Relaxed structures: Al0.3125Ga0.6875As/In0.1875Ga0.8125As0.375P0.625 on GaAs(001)

Each layer is strained to the substrate's lattice, and an alloy is one quasirandom cell.

A superlattice of the two layers (Al9As33Ga35In4P15), relaxed in r2SCAN:
96
Lattice="7.9917 0 0 0 7.9917 0 0 0 33.6176" pbc="T T T"
Al 0.004 4.005 0.69
Ga 3.991 4.001 0.684
Al 4.001 7.988 0.663
Al 7.986 7.989 0.719
As 5.979 0.003 2.104
As 1.998 4.001 2.105
As 5.993 3.996 2.098
As 2.011 7.99 2.095
Ga 2.004 1.997 3.517
Al 5.986 2 3.516
Ga 2.005 5.998 3.519
Ga 5.988 5.994 3.515
As 3.997 2 4.936
As 7.989 1.999 4.927
As 3.997 5.995 4.938
As 7.991 5.996 4.929
Ga 0.001 0.001 6.349
Ga 0.002 3.998 6.346
Ga 3.993 3.998 6.349
Ga 3.994 0 6.351
As 1.998 0.004 7.768
As 5.993 0.001 7.766
As 1.998 3.995 7.762
As 5.992 3.997 7.761
Al 1.999 2.003 9.182
Ga 5.99 2.002 9.18
Ga 2 5.991 9.172
Ga 5.991 5.992 9.179
As 0.002 2.007 10.593
As 3.993 1.995 10.605
As 0.002 5.988 10.592
As 3.993 5.999 10.604
Al 0.001 0 11.989
Al 3.994 0.001 12.032
Ga 3.997 3.998 12.022
Al 7.988 3.998 12.016
As 1.975 0.003 13.427
As 6.017 0.003 13.414
As 1.994 3.994 13.439
As 5.996 3.994 13.443
Al 6.009 1.984 14.848
Ga 6.008 6.007 14.845
Ga 1.98 1.995 14.863
Ga 1.981 5.997 14.853
As 4.002 1.914 16.225
As 3.997 6.072 16.22
As 7.983 2.021 16.306
As 7.988 5.973 16.299
Ga 0.002 7.989 17.683
Ga 3.993 7.986 17.715
In 4.03 3.997 17.758
Ga 7.959 4 17.777
As 1.979 7.985 19.124
As 6.013 7.981 19.106
As 1.915 3.997 19.25
P 6.084 4.003 19.216
Ga 6.028 2.013 20.504
Ga 6.031 5.976 20.542
Ga 1.97 1.958 20.592
Ga 1.973 6.028 20.603
P 4.035 1.916 21.81
P 4.021 6.07 21.849
P 7.956 1.991 21.896
P 7.977 5.989 21.933
Ga 4.079 0.015 23.221
Ga 7.929 0.01 23.207
In 4.018 3.975 23.286
Ga 7.967 3.971 23.256
As 1.982 0.084 24.531
P 6.033 0 24.621
P 1.88 3.896 24.638
P 6.109 3.997 24.726
Ga 1.9 2.005 26.031
Ga 6.072 1.969 25.995
In 1.918 5.977 26.048
Ga 6.082 6.025 26.003
As 3.999 1.928 27.316
As 4.107 6.071 27.411
P 7.966 1.99 27.451
P 7.878 5.997 27.54
Ga 4.013 0.029 28.836
Ga 7.962 0.018 28.813
Ga 7.914 3.978 28.837
In 4.063 3.971 28.897
As 1.987 0.006 30.223
As 5.996 0.028 30.268
As 1.888 3.995 30.293
P 6.103 3.978 30.357
Ga 6.019 5.972 31.649
Ga 1.974 1.989 31.676
Ga 6.022 2.027 31.69
Ga 1.975 6.008 31.667
P 0.005 1.987 33.032
P 3.995 2.009 32.976
P 3.999 5.986 32.958
P 7.989 6.012 33.012
